Relaxed structures from a DFT study of a free-standing 1.02 nm diameter [001] nanowire of MoSi2 (I4/mmm); 48 atoms per repeat

They can include metastable forms, forms that only their symmetry keeps from distorting, and reference structures, such as a clean host or a free molecule. Many lattices were held, and may come from another functional.

A wire (16 Mo and 32 Si atoms), relaxed in PBEsol:
48
Lattice="7.8199 0 0 0 20.6 0 0 -10.3 17.8401" pbc="T F F"
Si 1.312 5.15 4.192
Si 6.508 5.15 4.192
Mo 3.91 5.15 4.316
Mo 0 3.624 5.801
Si 2.637 3.6 5.782
Si 5.183 3.6 5.782
Mo 0 6.676 5.801
Si 2.637 6.7 5.782
Si 5.183 6.7 5.782
Si 1.305 5.15 7.313
Si 6.515 5.15 7.313
Si 1.273 2.012 7.37
Mo 3.91 2.031 7.394
Si 6.547 2.012 7.37
Mo 3.91 5.15 7.389
Si 1.273 8.288 7.37
Mo 3.91 8.269 7.394
Si 6.547 8.288 7.37
Si 2.598 0.422 8.92
Si 5.222 0.422 8.92
Mo 0 0.546 8.92
Si 2.605 3.542 8.92
Si 5.215 3.542 8.92
Mo 0 3.619 8.92
Mo 0 6.681 8.92
Si 2.605 6.758 8.92
Si 5.215 6.758 8.92
Mo 0 9.754 8.92
Si 2.598 9.878 8.92
Si 5.222 9.878 8.92
Mo 3.91 2.031 10.446
Mo 3.91 8.269 10.446
Si 1.273 2.012 10.47
Si 6.547 2.012 10.47
Si 1.305 5.15 10.527
Mo 3.91 5.15 10.451
Si 6.515 5.15 10.527
Si 1.273 8.288 10.47
Si 6.547 8.288 10.47
Mo 0 3.624 12.039
Mo 0 6.676 12.039
Si 2.637 3.6 12.058
Si 5.183 3.6 12.058
Si 2.637 6.7 12.058
Si 5.183 6.7 12.058
Mo 3.91 5.15 13.524
Si 1.312 5.15 13.648
Si 6.508 5.15 13.648

A wire (16 Mo and 32 Si atoms), relaxed in r2SCAN:
48
Lattice="7.8199 0 0 0 20.6 0 0 -10.3 17.8401" pbc="T F F"
Si 1.31 5.15 4.181
Si 6.51 5.15 4.181
Mo 3.91 5.15 4.288
Mo 0 3.617 5.795
Si 2.638 3.608 5.769
Si 5.182 3.608 5.769
Mo 0 6.683 5.795
Si 2.638 6.692 5.769
Si 5.182 6.692 5.769
Si 1.301 5.15 7.307
Si 6.519 5.15 7.307
Si 1.272 1.998 7.378
Mo 3.91 2.025 7.387
Si 6.548 1.998 7.378
Mo 3.91 5.15 7.378
Si 1.272 8.302 7.378
Mo 3.91 8.275 7.387
Si 6.548 8.302 7.378
Si 2.6 0.411 8.92
Si 5.22 0.411 8.92
Mo 0 0.518 8.92
Si 2.609 3.537 8.92
Si 5.211 3.537 8.92
Mo 0 3.608 8.92
Mo 0 6.692 8.92
Si 2.609 6.763 8.92
Si 5.211 6.763 8.92
Mo 0 9.782 8.92
Si 2.6 9.889 8.92
Si 5.22 9.889 8.92
Si 1.272 1.998 10.462
Mo 3.91 2.025 10.453
Si 6.548 1.998 10.462
Si 1.301 5.15 10.533
Si 6.519 5.15 10.533
Mo 3.91 5.15 10.462
Si 1.272 8.302 10.462
Mo 3.91 8.275 10.453
Si 6.548 8.302 10.462
Mo 0 3.617 12.045
Mo 0 6.683 12.045
Si 2.638 3.608 12.071
Si 5.182 3.608 12.071
Si 2.638 6.692 12.071
Si 5.182 6.692 12.071
Mo 3.91 5.15 13.552
Si 1.31 5.15 13.659
Si 6.51 5.15 13.659
